Relaxed structures from a DFT study of these cases:
- (dimethylamino)trimethylsilane adsorbed on bare NiSi(010), in the setting Pnma, whose b is the shortest axis
- the reaction SiMe3(NMe2) → SiMe3* + NMe2* (SiMe3(NMe2) = (dimethylamino)trimethylsilane) on bare NiSi(010), in the setting Pnma, whose b is the shortest axis
- the reaction SiMe3(NMe2) → C5H14NSi* + H* (by C-H scission; SiMe3(NMe2) = (dimethylamino)trimethylsilane) on bare NiSi(010), in the setting Pnma, whose b is the shortest axis

They can include metastable forms and reference structures, such as a clean host or a free molecule. Learned potentials proposed many of the starting structures, and made any amorphous part.

A slab (C5H15NNi40Si41), relaxed in r2SCAN+rVV10 with the first 32 atoms held:
102
Lattice="10.1792 0 0 0 11.0949 0 0 0 27.5" pbc="T T F"
Si 4.181 0.468 6
Si 9.271 0.468 6
Si 1.636 2.305 6
Si 6.726 2.305 6
Ni 5.048 3.819 6
Ni 10.138 3.819 6
Ni 2.504 4.502 6
Ni 7.593 4.502 6
Si 4.181 6.016 6
Si 9.271 6.016 6
Si 1.636 7.853 6
Si 6.726 7.853 6
Ni 5.048 9.367 6
Ni 10.138 9.367 6
Ni 2.504 10.049 6
Ni 7.593 10.049 6
Ni 2.586 1.046 7.674
Ni 7.676 1.046 7.674
Ni 0.041 1.728 7.674
Ni 5.131 1.728 7.674
Si 3.453 3.242 7.674
Si 8.543 3.242 7.674
Si 0.908 5.079 7.674
Si 5.998 5.079 7.674
Ni 2.586 6.593 7.674
Ni 7.676 6.593 7.674
Ni 0.041 7.276 7.674
Ni 5.131 7.276 7.674
Si 3.453 8.79 7.674
Si 8.543 8.79 7.674
Si 0.908 10.626 7.674
Si 5.998 10.626 7.674
Si 4.184 5.834 9.18
Si 9.262 5.833 9.179
Si 1.627 8.042 9.183
Si 6.722 8.03 9.181
Ni 7.556 4.389 9.348
Si 4.168 0.574 9.422
Si 9.245 0.594 9.441
Si 1.615 2.204 9.416
Ni 5.038 3.71 9.352
Ni 10.109 3.711 9.385
Ni 2.471 4.4 9.351
Ni 5.016 9.471 9.351
Ni 10.099 9.497 9.396
Ni 2.48 10.16 9.373
Ni 7.572 10.158 9.377
Si 6.722 2.176 9.453
Ni 2.584 6.612 10.594
Ni 7.662 6.599 10.596
Ni 0.028 7.264 10.589
Ni 5.127 7.25 10.6
Si 5.964 5.143 10.902
Si 0.881 5.18 10.882
Si 3.429 8.704 10.881
Si 8.491 8.702 10.898
Ni 2.543 1.108 11.23
Ni 5.094 1.67 11.247
Si 3.54 3.344 11.155
Si 8.533 3.316 11.174
Si 0.901 10.6 11.199
Si 6.044 10.554 11.17
Ni 10.159 1.685 11.288
Ni 7.637 1.108 11.351
Si 1.602 2.838 12.509
Ni 2.468 4.983 12.498
Ni 7.54 4.966 12.525
Si 9.343 6.431 12.547
Si 6.792 7.417 12.549
Si 1.698 7.455 12.542
Ni 5.008 8.915 12.483
Ni 10.079 8.933 12.472
Si 4.118 0.004 12.593
Ni 4.968 4.235 12.636
Ni 10.05 4.213 12.564
Si 4.264 6.451 12.574
Ni 2.421 9.675 12.563
Ni 7.519 9.651 12.624
Si 6.64 2.781 12.67
Si 9.214 0.038 12.785
H 9.655 2.59 14.297
H 1.417 1.078 14.45
H 6.608 9.814 14.542
N 9.567 0.511 14.712
H 1.166 10.439 14.731
H 8.104 2.043 14.948
C 0.84 0.346 15.018
C 9.185 1.92 15.022
H 9.586 8.407 14.978
H 6.442 0.381 15.121
C 6.833 10.49 15.384
Si 8.616 10.512 15.885
H 9.523 2.186 16.024
C 9.412 8.841 15.965
H 1.018 0.506 16.085
H 6.244 10.109 16.225
H 8.739 8.167 16.504
H 0.182 8.867 16.505
C 8.731 0.215 17.573
H 8.129 1.121 17.655
H 9.749 0.448 17.888
H 8.333 10.587 18.291

A slab (C5H15NNi40Si41), relaxed in r2SCAN+rVV10 with the first 32 atoms held:
102
Lattice="10.1792 0 0 0 11.0949 0 0 0 27.5" pbc="T T F"
Si 4.181 0.468 6
Si 9.271 0.468 6
Si 1.636 2.305 6
Si 6.726 2.305 6
Ni 5.048 3.819 6
Ni 10.138 3.819 6
Ni 2.504 4.502 6
Ni 7.593 4.502 6
Si 4.181 6.016 6
Si 9.271 6.016 6
Si 1.636 7.853 6
Si 6.726 7.853 6
Ni 5.048 9.367 6
Ni 10.138 9.367 6
Ni 2.504 10.049 6
Ni 7.593 10.049 6
Ni 2.586 1.046 7.674
Ni 7.676 1.046 7.674
Ni 0.041 1.728 7.674
Ni 5.131 1.728 7.674
Si 3.453 3.242 7.674
Si 8.543 3.242 7.674
Si 0.908 5.079 7.674
Si 5.998 5.079 7.674
Ni 2.586 6.593 7.674
Ni 7.676 6.593 7.674
Ni 0.041 7.276 7.674
Ni 5.131 7.276 7.674
Si 3.453 8.79 7.674
Si 8.543 8.79 7.674
Si 0.908 10.626 7.674
Si 5.998 10.626 7.674
Si 4.171 5.827 9.183
Si 9.267 5.838 9.181
Si 1.629 8.036 9.178
Si 6.728 8.035 9.18
Ni 10.1 9.48 9.349
Si 4.161 0.569 9.417
Si 1.611 2.179 9.441
Si 6.712 2.199 9.422
Ni 5.025 3.709 9.373
Ni 10.117 3.71 9.378
Ni 2.465 4.372 9.396
Ni 7.561 4.396 9.353
Ni 5.016 9.469 9.351
Ni 2.474 10.159 9.384
Ni 7.583 10.159 9.354
Si 9.267 0.598 9.453
Ni 2.572 6.606 10.589
Ni 7.671 6.618 10.599
Ni 0.029 7.27 10.595
Ni 5.129 7.256 10.594
Si 0.856 5.167 10.897
Si 5.972 5.165 10.881
Si 3.425 8.69 10.882
Si 8.508 8.725 10.902
Ni 7.637 1.104 11.248
Ni 5.088 1.665 11.23
Si 3.448 3.268 11.199
Si 8.592 3.314 11.172
Si 6.082 10.525 11.155
Si 0.903 10.551 11.175
Ni 2.526 1.089 11.289
Ni 0.004 1.665 11.349
Ni 2.445 4.934 12.471
Ni 7.552 4.954 12.481
Si 4.241 6.415 12.542
Si 9.337 6.452 12.548
Si 1.71 7.437 12.549
Ni 5.012 8.886 12.499
Ni 10.086 8.903 12.523
Si 4.148 11.032 12.515
Si 6.662 2.773 12.591
Ni 4.965 4.196 12.566
Ni 10.065 4.218 12.626
Si 6.806 7.415 12.574
Ni 7.512 9.633 12.636
Ni 2.417 9.654 12.567
Si 9.184 11.087 12.667
Si 1.581 2.736 12.784
H 2.019 0.185 14.302
H 3.96 1.697 14.454
H 9.136 4.066 14.549
N 1.93 2.264 14.713
H 3.707 3.43 14.738
H 0.466 0.733 14.946
C 1.546 0.856 15.024
C 3.382 2.428 15.023
H 1.909 5.476 14.953
H 8.993 2.388 15.081
C 9.37 3.371 15.373
Si 0.974 3.363 15.876
C 1.762 5.037 15.943
H 1.881 0.591 16.028
H 3.557 2.266 16.09
H 8.773 3.718 16.224
H 2.725 5.018 16.458
H 1.096 5.705 16.5
C 1.092 2.576 17.569
H 0.495 1.668 17.658
H 2.112 2.35 17.886
H 0.691 3.301 18.284

A slab (C5H15NNi40Si41), relaxed in r2SCAN+rVV10 with the first 32 atoms held:
102
Lattice="10.1792 0 0 0 11.0949 0 0 0 27.5" pbc="T T F"
Si 4.181 0.468 6
Si 9.271 0.468 6
Si 1.636 2.305 6
Si 6.726 2.305 6
Ni 5.048 3.819 6
Ni 10.138 3.819 6
Ni 2.504 4.502 6
Ni 7.593 4.502 6
Si 4.181 6.016 6
Si 9.271 6.016 6
Si 1.636 7.853 6
Si 6.726 7.853 6
Ni 5.048 9.367 6
Ni 10.138 9.367 6
Ni 2.504 10.049 6
Ni 7.593 10.049 6
Ni 2.586 1.046 7.674
Ni 7.676 1.046 7.674
Ni 0.041 1.728 7.674
Ni 5.131 1.728 7.674
Si 3.453 3.242 7.674
Si 8.543 3.242 7.674
Si 0.908 5.079 7.674
Si 5.998 5.079 7.674
Ni 2.586 6.593 7.674
Ni 7.676 6.593 7.674
Ni 0.041 7.276 7.674
Ni 5.131 7.276 7.674
Si 3.453 8.79 7.674
Si 8.543 8.79 7.674
Si 0.908 10.626 7.674
Si 5.998 10.626 7.674
Si 4.183 5.834 9.171
Si 9.266 5.835 9.177
Si 1.635 8.042 9.181
Si 6.709 8.037 9.185
Ni 2.466 4.411 9.327
Si 4.162 0.58 9.408
Si 9.27 0.577 9.419
Si 1.616 2.223 9.391
Si 6.712 2.199 9.42
Ni 5.031 3.715 9.361
Ni 10.107 3.716 9.364
Ni 7.559 4.393 9.357
Ni 4.993 9.485 9.401
Ni 10.123 9.492 9.414
Ni 2.479 10.155 9.394
Ni 7.582 10.156 9.369
Ni 2.573 6.597 10.574
Ni 7.664 6.599 10.594
Ni 0.042 7.244 10.594
Ni 5.097 7.259 10.586
Si 0.882 5.14 10.896
Si 5.959 5.161 10.895
Si 8.507 8.68 10.884
Si 3.336 8.696 11.001
Ni 7.636 1.113 11.249
Ni 2.545 1.181 11.203
Ni 0.015 1.67 11.244
Ni 5.076 1.675 11.235
Si 8.589 3.32 11.183
Si 3.496 3.362 11.156
Si 6.068 10.564 11.181
Si 1.167 10.467 11.322
Ni 5.041 8.905 12.45
Si 4.001 10.982 12.394
Ni 2.467 4.98 12.525
Ni 7.542 4.952 12.507
Si 4.281 6.426 12.545
Si 1.66 7.301 12.542
Ni 10.11 8.886 12.474
Si 9.239 11.043 12.463
Si 1.584 2.813 12.602
Si 6.663 2.774 12.621
Ni 4.974 4.209 12.609
Ni 10.059 4.228 12.62
Si 9.322 6.436 12.557
Si 6.812 7.417 12.566
Ni 7.533 9.639 12.603
Ni 2.474 9.433 13.02
H 0.833 0.307 14.493
H 5.642 10.319 14.838
H 2.458 0.866 14.901
H 0.181 9.121 14.971
N 2.161 9.864 15.084
C 1.672 0.164 15.179
H 4.326 7.503 15.152
H 4.723 0.665 15.284
H 1.372 7.937 15.514
C 1.075 8.982 15.585
C 5.033 10.769 15.627
Si 3.625 9.662 16.147
H 1.324 0.394 16.193
C 4.133 7.877 16.16
H 5.677 10.923 16.499
H 3.391 7.228 16.63
H 0.821 9.223 16.625
H 5.063 7.781 16.727
C 3.15 10.172 17.889
H 2.93 0.144 17.969
H 2.303 9.617 18.295
H 4.006 9.972 18.539

A slab (C5H15NNi40Si41), relaxed in r2SCAN+rVV10 with the first 32 atoms held:
102
Lattice="10.1792 0 0 0 11.0949 0 0 0 27.5" pbc="T T F"
Si 4.181 0.468 6
Si 9.271 0.468 6
Si 1.636 2.305 6
Si 6.726 2.305 6
Ni 5.048 3.819 6
Ni 10.138 3.819 6
Ni 2.504 4.502 6
Ni 7.593 4.502 6
Si 4.181 6.016 6
Si 9.271 6.016 6
Si 1.636 7.853 6
Si 6.726 7.853 6
Ni 5.048 9.367 6
Ni 10.138 9.367 6
Ni 2.504 10.049 6
Ni 7.593 10.049 6
Ni 2.586 1.046 7.674
Ni 7.676 1.046 7.674
Ni 0.041 1.728 7.674
Ni 5.131 1.728 7.674
Si 3.453 3.242 7.674
Si 8.543 3.242 7.674
Si 0.908 5.079 7.674
Si 5.998 5.079 7.674
Ni 2.586 6.593 7.674
Ni 7.676 6.593 7.674
Ni 0.041 7.276 7.674
Ni 5.131 7.276 7.674
Si 3.453 8.79 7.674
Si 8.543 8.79 7.674
Si 0.908 10.626 7.674
Si 5.998 10.626 7.674
Si 4.175 5.843 9.183
Si 9.265 5.837 9.192
Si 1.635 8.026 9.186
Si 6.724 8.032 9.184
Ni 2.466 4.398 9.349
Ni 5.014 9.474 9.35
Ni 10.104 9.464 9.338
Si 4.176 0.585 9.443
Si 9.251 0.573 9.428
Si 1.614 2.199 9.419
Si 6.708 2.177 9.448
Ni 5.033 3.712 9.371
Ni 10.114 3.715 9.367
Ni 7.565 4.376 9.399
Ni 2.487 10.152 9.365
Ni 7.568 10.157 9.371
Ni 2.576 6.607 10.611
Ni 7.674 6.618 10.61
Ni 0.037 7.261 10.615
Ni 5.122 7.27 10.602
Si 0.872 5.156 10.899
Si 5.962 5.181 10.875
Si 3.417 8.711 10.899
Si 8.524 8.718 10.895
Si 3.493 3.3 11.142
Ni 2.535 1.089 11.236
Si 8.553 3.27 11.202
Si 0.934 10.532 11.153
Si 6.022 10.546 11.168
Ni 7.625 1.093 11.315
Ni 5.097 1.668 11.313
Ni 10.177 1.662 11.252
Ni 2.473 4.934 12.486
Ni 7.529 4.912 12.468
Si 9.32 6.415 12.55
Ni 4.999 8.907 12.513
Ni 10.092 8.9 12.531
Si 1.599 2.764 12.587
Ni 4.962 4.227 12.562
Ni 10.06 4.188 12.599
Si 4.245 6.451 12.565
Si 1.712 7.429 12.574
Si 6.813 7.463 12.563
Ni 2.405 9.653 12.604
Ni 7.521 9.674 12.587
Si 4.094 11.077 12.606
Si 9.246 11.078 12.636
Si 6.643 2.737 12.767
H 6.143 0.259 14.323
H 4.394 1.992 14.562
H 9.644 3.958 14.734
H 9.537 2.19 14.794
N 6.487 2.307 14.765
H 4.863 3.696 14.775
H 7.728 0.598 15.033
H 6.868 5.476 14.986
C 6.671 0.86 15.068
C 5.073 2.665 15.089
C 9.347 3.105 15.36
Si 7.584 3.281 15.906
C 6.993 5.036 15.978
H 6.266 0.63 16.055
H 4.902 2.582 16.166
H 10.011 3.102 16.229
H 6.052 5.136 16.524
H 7.75 5.628 16.502
C 7.405 2.504 17.599
H 7.876 1.522 17.664
H 6.373 2.414 17.942
H 7.922 3.159 18.306

A slab (C5H15NNi40Si41), relaxed in r2SCAN+rVV10 with the first 32 atoms held:
102
Lattice="10.1792 0 0 0 11.0949 0 0 0 27.5" pbc="T T F"
Si 4.181 0.468 6
Si 9.271 0.468 6
Si 1.636 2.305 6
Si 6.726 2.305 6
Ni 5.048 3.819 6
Ni 10.138 3.819 6
Ni 2.504 4.502 6
Ni 7.593 4.502 6
Si 4.181 6.016 6
Si 9.271 6.016 6
Si 1.636 7.853 6
Si 6.726 7.853 6
Ni 5.048 9.367 6
Ni 10.138 9.367 6
Ni 2.504 10.049 6
Ni 7.593 10.049 6
Ni 2.586 1.046 7.674
Ni 7.676 1.046 7.674
Ni 0.041 1.728 7.674
Ni 5.131 1.728 7.674
Si 3.453 3.242 7.674
Si 8.543 3.242 7.674
Si 0.908 5.079 7.674
Si 5.998 5.079 7.674
Ni 2.586 6.593 7.674
Ni 7.676 6.593 7.674
Ni 0.041 7.276 7.674
Ni 5.131 7.276 7.674
Si 3.453 8.79 7.674
Si 8.543 8.79 7.674
Si 0.908 10.626 7.674
Si 5.998 10.626 7.674
Si 4.183 5.834 9.17
Si 9.266 5.834 9.177
Si 1.635 8.043 9.181
Si 6.709 8.038 9.185
Ni 2.466 4.412 9.326
Si 4.163 0.579 9.407
Si 9.27 0.577 9.42
Si 1.616 2.224 9.391
Si 6.712 2.199 9.42
Ni 5.031 3.715 9.361
Ni 10.107 3.715 9.364
Ni 7.559 4.393 9.358
Ni 4.993 9.484 9.401
Ni 10.123 9.492 9.415
Ni 2.479 10.155 9.394
Ni 7.581 10.156 9.369
Ni 2.574 6.596 10.572
Ni 7.664 6.6 10.595
Ni 0.042 7.243 10.594
Ni 5.097 7.258 10.585
Si 0.883 5.138 10.896
Si 5.958 5.161 10.895
Si 8.507 8.681 10.885
Si 3.335 8.694 11.001
Ni 7.636 1.111 11.249
Ni 2.546 1.181 11.2
Ni 0.016 1.671 11.245
Ni 5.076 1.674 11.235
Si 8.59 3.319 11.183
Si 3.496 3.362 11.154
Si 6.066 10.563 11.182
Si 1.173 10.466 11.326
Si 3.996 10.978 12.394
Ni 7.542 4.95 12.505
Ni 2.469 4.98 12.525
Si 4.285 6.429 12.547
Si 1.654 7.292 12.539
Ni 5.041 8.902 12.451
Ni 10.11 8.889 12.47
Si 9.243 11.046 12.466
Si 1.588 2.811 12.605
Si 6.663 2.772 12.621
Ni 4.974 4.209 12.609
Ni 10.061 4.225 12.62
Si 9.32 6.431 12.556
Si 6.817 7.42 12.567
Ni 7.534 9.644 12.601
Ni 2.473 9.417 13.024
H 0.926 0.361 14.486
H 5.65 9.996 14.848
H 2.57 0.821 14.942
H 0.134 9.202 14.946
N 2.151 9.837 15.087
C 1.738 0.161 15.19
H 3.853 7.252 15.224
H 4.871 0.42 15.296
H 1.256 7.951 15.489
C 1.014 9.009 15.568
C 5.09 10.499 15.64
H 1.38 0.397 16.199
C 3.906 7.705 16.217
Si 3.584 9.535 16.166
H 5.746 10.591 16.512
H 4.913 7.524 16.601
H 0.763 9.253 16.607
H 3.202 7.183 16.868
H 3.075 0.123 17.949
C 3.146 10.13 17.89
H 2.221 9.706 18.283
H 3.951 9.825 18.564

A slab (C5H15NNi40Si41), relaxed in r2SCAN+rVV10 with the first 32 atoms held:
102
Lattice="10.1792 0 0 0 11.0949 0 0 0 27.5" pbc="T T F"
Si 4.181 0.468 6
Si 9.271 0.468 6
Si 1.636 2.305 6
Si 6.726 2.305 6
Ni 5.048 3.819 6
Ni 10.138 3.819 6
Ni 2.504 4.502 6
Ni 7.593 4.502 6
Si 4.181 6.016 6
Si 9.271 6.016 6
Si 1.636 7.853 6
Si 6.726 7.853 6
Ni 5.048 9.367 6
Ni 10.138 9.367 6
Ni 2.504 10.049 6
Ni 7.593 10.049 6
Ni 2.586 1.046 7.674
Ni 7.676 1.046 7.674
Ni 0.041 1.728 7.674
Ni 5.131 1.728 7.674
Si 3.453 3.242 7.674
Si 8.543 3.242 7.674
Si 0.908 5.079 7.674
Si 5.998 5.079 7.674
Ni 2.586 6.593 7.674
Ni 7.676 6.593 7.674
Ni 0.041 7.276 7.674
Ni 5.131 7.276 7.674
Si 3.453 8.79 7.674
Si 8.543 8.79 7.674
Si 0.908 10.626 7.674
Si 5.998 10.626 7.674
Si 4.176 5.837 9.191
Si 9.264 5.842 9.183
Si 1.635 8.032 9.184
Si 6.724 8.026 9.185
Ni 7.555 4.398 9.349
Ni 5.014 9.464 9.338
Si 4.162 0.573 9.428
Si 9.265 0.585 9.442
Si 1.619 2.177 9.448
Si 6.703 2.199 9.419
Ni 5.024 3.715 9.365
Ni 10.123 3.712 9.37
Ni 2.475 4.375 9.4
Ni 10.104 9.474 9.352
Ni 2.479 10.158 9.371
Ni 7.577 10.152 9.366
Ni 2.585 6.618 10.609
Ni 7.664 6.606 10.61
Ni 0.033 7.27 10.602
Ni 5.127 7.26 10.614
Si 0.873 5.181 10.875
Si 5.959 5.156 10.9
Si 3.436 8.717 10.895
Si 8.505 8.71 10.899
Si 8.583 3.3 11.141
Ni 7.624 1.089 11.236
Si 3.466 3.272 11.203
Si 0.933 10.547 11.169
Si 6.022 10.531 11.153
Ni 2.536 1.094 11.315
Ni 0.008 1.669 11.312
Ni 5.088 1.662 11.252
Ni 2.441 4.914 12.467
Ni 7.561 4.935 12.486
Ni 5.002 8.897 12.533
Ni 10.088 8.907 12.511
Si 6.688 2.766 12.583
Ni 4.97 4.193 12.605
Ni 10.051 4.227 12.562
Si 4.231 6.419 12.551
Si 9.335 6.451 12.563
Si 6.802 7.429 12.574
Si 1.723 7.463 12.561
Ni 2.433 9.674 12.586
Ni 7.495 9.652 12.603
Si 4.157 11.079 12.638
Si 9.183 11.077 12.603
Si 1.554 2.738 12.765
H 1.053 0.263 14.322
H 9.479 1.994 14.562
H 4.418 2.212 14.739
H 4.556 3.981 14.739
N 1.393 2.312 14.761
H 9.947 3.7 14.763
H 2.636 0.605 15.033
H 1.766 5.486 14.983
C 1.578 0.865 15.066
C 10.158 2.671 15.083
C 4.25 3.11 15.339
Si 2.492 3.289 15.897
C 1.896 5.043 15.974
H 1.172 0.638 16.054
H 9.988 2.596 16.162
H 4.922 3.063 16.2
H 0.956 5.139 16.522
H 2.652 5.636 16.497
C 2.323 2.515 17.592
H 2.789 1.531 17.653
H 1.293 2.431 17.944
H 2.848 3.168 18.294

A slab (C5H15NNi40Si41), relaxed in r2SCAN+rVV10 with the first 32 atoms held:
102
Lattice="10.1792 0 0 0 11.0949 0 0 0 27.5" pbc="T T F"
Si 4.181 0.468 6
Si 9.271 0.468 6
Si 1.636 2.305 6
Si 6.726 2.305 6
Ni 5.048 3.819 6
Ni 10.138 3.819 6
Ni 2.504 4.502 6
Ni 7.593 4.502 6
Si 4.181 6.016 6
Si 9.271 6.016 6
Si 1.636 7.853 6
Si 6.726 7.853 6
Ni 5.048 9.367 6
Ni 10.138 9.367 6
Ni 2.504 10.049 6
Ni 7.593 10.049 6
Ni 2.586 1.046 7.674
Ni 7.676 1.046 7.674
Ni 0.041 1.728 7.674
Ni 5.131 1.728 7.674
Si 3.453 3.242 7.674
Si 8.543 3.242 7.674
Si 0.908 5.079 7.674
Si 5.998 5.079 7.674
Ni 2.586 6.593 7.674
Ni 7.676 6.593 7.674
Ni 0.041 7.276 7.674
Ni 5.131 7.276 7.674
Si 3.453 8.79 7.674
Si 8.543 8.79 7.674
Si 0.908 10.626 7.674
Si 5.998 10.626 7.674
Si 4.168 0.482 9.34
Si 1.617 2.3 9.345
Ni 5.049 3.801 9.338
Ni 10.121 3.792 9.328
Ni 2.499 4.499 9.307
Si 4.204 5.993 9.321
Si 9.242 5.966 9.299
Si 1.631 7.905 9.292
Si 6.713 7.862 9.319
Ni 5.044 9.38 9.344
Ni 2.489 10.075 9.34
Si 9.248 0.506 9.378
Si 6.739 2.273 9.384
Ni 7.575 4.473 9.36
Ni 10.118 9.399 9.379
Ni 7.585 10.066 9.367
Ni 2.586 6.592 10.889
Ni 0.047 7.239 10.879
Ni 2.576 1.088 11.038
Ni 5.095 1.735 11.022
Si 3.45 3.287 11.009
Si 0.918 5.085 10.96
Si 5.974 5.096 11.009
Ni 7.664 6.587 10.985
Ni 5.151 7.259 11.01
Si 3.455 8.743 10.962
Si 8.498 8.699 10.976
Si 0.908 10.672 11.046
Si 5.998 10.676 11.016
Ni 0.045 1.71 11.094
Si 8.579 3.243 11.06
Ni 7.702 1.082 11.166
Ni 10.107 9.256 12.401
Ni 7.564 4.566 12.512
Ni 5.005 9.351 12.482
Ni 2.473 9.969 12.5
Ni 7.527 9.955 12.467
Si 4.165 0.358 12.627
Si 1.687 2.492 12.604
Si 6.656 2.492 12.583
Ni 4.952 3.908 12.571
Ni 10.134 3.899 12.567
Ni 2.464 4.599 12.55
Si 9.335 5.995 12.559
Si 4.158 6.059 12.647
Si 1.668 7.816 12.589
Si 6.725 7.822 12.743
Si 9.263 0.27 12.775
N 9.512 0.739 14.431
H 8.01 2.189 14.674
H 9.654 2.847 14.687
H 0.726 10.298 14.782
C 9.034 1.976 14.995
Si 6.843 7.425 15.089
C 0.422 0.162 15.206
H 1.3 0.826 15.219
H 7.684 5.074 15.208
H 5.921 5.118 15.336
H 9.303 7.827 15.298
H 4.413 7.825 15.511
H 5.315 9.343 15.538
H 8.392 9.332 15.452
C 6.84 5.628 15.63
C 8.397 8.271 15.718
C 5.349 8.29 15.83
H 9.048 1.923 16.087
H 0.1 11.093 16.24
H 6.923 5.584 16.722
H 8.449 8.187 16.808
H 5.397 8.242 16.923

A slab (C5H15NNi40Si41), relaxed in r2SCAN+rVV10 with the first 32 atoms held:
102
Lattice="10.1792 0 0 0 11.0949 0 0 0 27.5" pbc="T T F"
Si 4.181 0.468 6
Si 9.271 0.468 6
Si 1.636 2.305 6
Si 6.726 2.305 6
Ni 5.048 3.819 6
Ni 10.138 3.819 6
Ni 2.504 4.502 6
Ni 7.593 4.502 6
Si 4.181 6.016 6
Si 9.271 6.016 6
Si 1.636 7.853 6
Si 6.726 7.853 6
Ni 5.048 9.367 6
Ni 10.138 9.367 6
Ni 2.504 10.049 6
Ni 7.593 10.049 6
Ni 2.586 1.046 7.674
Ni 7.676 1.046 7.674
Ni 0.041 1.728 7.674
Ni 5.131 1.728 7.674
Si 3.453 3.242 7.674
Si 8.543 3.242 7.674
Si 0.908 5.079 7.674
Si 5.998 5.079 7.674
Ni 2.586 6.593 7.674
Ni 7.676 6.593 7.674
Ni 0.041 7.276 7.674
Ni 5.131 7.276 7.674
Si 3.453 8.79 7.674
Si 8.543 8.79 7.674
Si 0.908 10.626 7.674
Si 5.998 10.626 7.674
Si 4.16 5.83 9.188
Si 9.271 5.838 9.184
Si 1.633 8.023 9.183
Si 6.73 8.03 9.184
Ni 10.115 3.705 9.344
Ni 10.106 9.468 9.344
Si 4.161 0.571 9.417
Si 9.272 0.585 9.437
Si 1.614 2.182 9.438
Si 6.722 2.213 9.418
Ni 5.024 3.715 9.387
Ni 2.452 4.375 9.402
Ni 7.569 4.394 9.377
Ni 5.022 9.47 9.353
Ni 2.482 10.151 9.369
Ni 7.583 10.158 9.36
Ni 2.553 6.595 10.616
Ni 7.674 6.616 10.608
Ni 0.037 7.259 10.602
Ni 5.126 7.256 10.599
Si 0.804 5.126 10.923
Si 5.974 5.171 10.896
Si 3.428 8.695 10.876
Si 8.522 8.722 10.9
Ni 7.661 1.123 11.236
Ni 5.083 1.689 11.225
Si 3.414 3.278 11.209
Si 8.708 3.38 11.23
Si 0.918 10.542 11.16
Si 6.078 10.555 11.156
Ni 2.529 1.087 11.278
Ni 0.027 1.653 11.306
Si 6.671 2.793 12.516
Ni 2.41 4.964 12.539
Ni 7.565 4.956 12.496
Si 4.252 6.412 12.548
Si 9.271 6.521 12.532
Si 1.78 7.517 12.543
Ni 5.009 8.919 12.489
Ni 10.103 8.891 12.529
Si 4.169 11.086 12.548
Ni 4.948 4.184 12.562
Si 6.78 7.439 12.567
Ni 7.516 9.646 12.62
Ni 2.448 9.706 12.561
Si 9.197 11.083 12.628
Si 1.557 2.718 12.8
Ni 10.107 4.324 12.892
H 1.136 5.205 13.511
H 1.939 0.181 14.319
H 3.905 1.639 14.593
H 8.918 2.75 14.589
N 1.878 2.273 14.69
C 9.5 3.672 14.707
H 3.682 3.392 14.783
H 0.37 0.784 14.884
C 1.449 0.879 15.004
C 3.308 2.412 15.083
H 8.833 4.425 15.137
H 2.415 5.334 15.318
Si 0.804 3.434 15.73
H 1.727 0.629 16.028
C 1.8 4.959 16.136
H 3.401 2.298 16.167
H 1.097 5.757 16.394
H 2.44 4.787 17.005
H 10.059 1.684 17.284
C 0.543 2.546 17.361
H 1.471 2.232 17.846
H 0.064 3.266 18.032
